Relaxed crystal structures

EuCd(CO3)2 (R-3), relaxed in r2SCAN:
{"group": "R-3", "cell": {"a": 5.068, "c": 17.3}, "sites": [["Eu", "3a", 0, 0, 0], ["Cd", "3b", 0, 0, 0.5], ["C", "6c", 0, 0, 0.2445], ["O", "18f", 0.0231, 0.2649, 0.2457]]}

Eu(OCN)2 (Fdd2), relaxed in r2SCAN:
{"group": "Fdd2", "cell": {"a": 11.56, "b": 11.443, "c": 6.046}, "sites": [["Eu", "8a", 0, 0, 0], ["C", "16b", 0.3729, -0.0078, 0.0168], ["N", "16b", 0.363, 0.0576, 0.1676], ["O", "16b", 0.386, 0.9255, 0.8627]]}

EuMg(CO3)2 (R32), relaxed in r2SCAN:
{"group": "R32", "cell": {"a": 4.895, "c": 16.657}, "sites": [["Eu", "3a", 0, 0, 0], ["Mg", "3b", 0, 0, 0.5], ["C", "6c", 0, 0, 0.2428], ["O", "18f", 0.079, 0.2926, 0.2444]]}

Eu2(CO3)F2 (Fmm2), relaxed in r2SCAN:
{"group": "Fmm2", "cell": {"a": 14.382, "b": 5.483, "c": 5.588}, "sites": [["Eu", "8d", 0.1469, 0, 0.5], ["F", "8b", 0.25, 0.25, 0.2514], ["C", "4a", 0, 0, 0.0376], ["O", "4a", 0, 0, 0.269], ["O", "8d", 0.0788, 0, 0.9267]]}

CaEu(CO3)2 (R-3), relaxed in r2SCAN:
{"group": "R-3", "cell": {"a": 5.108, "c": 17.539}, "sites": [["Eu", "3a", 0, 0, 0], ["Ca", "3b", 0, 0, 0.5], ["C", "6c", 0, 0, 0.2472], ["O", "18f", 0.0272, 0.2645, 0.2477]]}

CaEu(CO3)2 (Pmn21), relaxed in r2SCAN:
{"group": "Pmn2_1", "cell": {"a": 5.023, "b": 5.862, "c": 8.18}, "sites": [["Eu", "2a", 0, 0.5065, 0.416], ["Ca", "2a", 0, 0.0082, 0.0846], ["C", "2a", 0, 0.6761, 0.7605], ["O", "2a", 0, 0.6658, 0.9175], ["O", "4b", 0.2218, 0.6747, 0.6813], ["C", "2a", 0, 0.1547, 0.7404], ["O", "2a", 0, 0.1438, 0.5839], ["O", "4b", 0.2216, 0.1539, 0.8197]]}

CaEu(CO3)2 (P21/m), relaxed in r2SCAN:
{"group": "P2_1/m", "cell": {"a": 7.848, "b": 5.143, "c": 6.407, "beta": 104.79}, "sites": [["Eu", "2e", 0.1359, 0.25, 0.2821], ["Ca", "2e", 0.6235, 0.25, 0.1976], ["C", "2e", 0.0941, 0.25, 0.7503], ["O", "2e", 0.9891, 0.25, 0.8735], ["O", "4f", 0.144, 0.0345, 0.6821], ["C", "2e", 0.6265, 0.25, 0.7502], ["O", "2e", 0.6441, 0.25, 0.5604], ["O", "4f", 0.62, 0.0341, 0.8529]]}

EuMg(CO3)2 (R-3c), relaxed in r2SCAN:
{"group": "R-3c", "cell": {"a": 4.894, "c": 33.03}, "sites": [["Eu", "6a", 0, 0, 0.25], ["Mg", "6b", 0, 0, 0], ["C", "12c", 0, 0, 0.1302], ["O", "36f", 0.0581, 0.2867, 0.1294]]}

EuMg(CO3)2 (Pmc21), relaxed in r2SCAN:
{"group": "Pmc2_1", "cell": {"a": 5.049, "b": 6.433, "c": 6.833}, "sites": [["Mg", "2a", 0, 0.0538, 0], ["Eu", "2b", 0.5, 0.3824, 0.3005], ["C", "2a", 0, 0.4551, 0.9751], ["C", "2b", 0.5, 0.0891, 0.7183], ["O", "2a", 0, 0.3548, 0.4248], ["O", "2b", 0.5, 0.2642, 0.6396], ["O", "4c", 0.2164, 0.35, 0.9966], ["O", "4c", 0.2771, 0.0081, 0.2565]]}
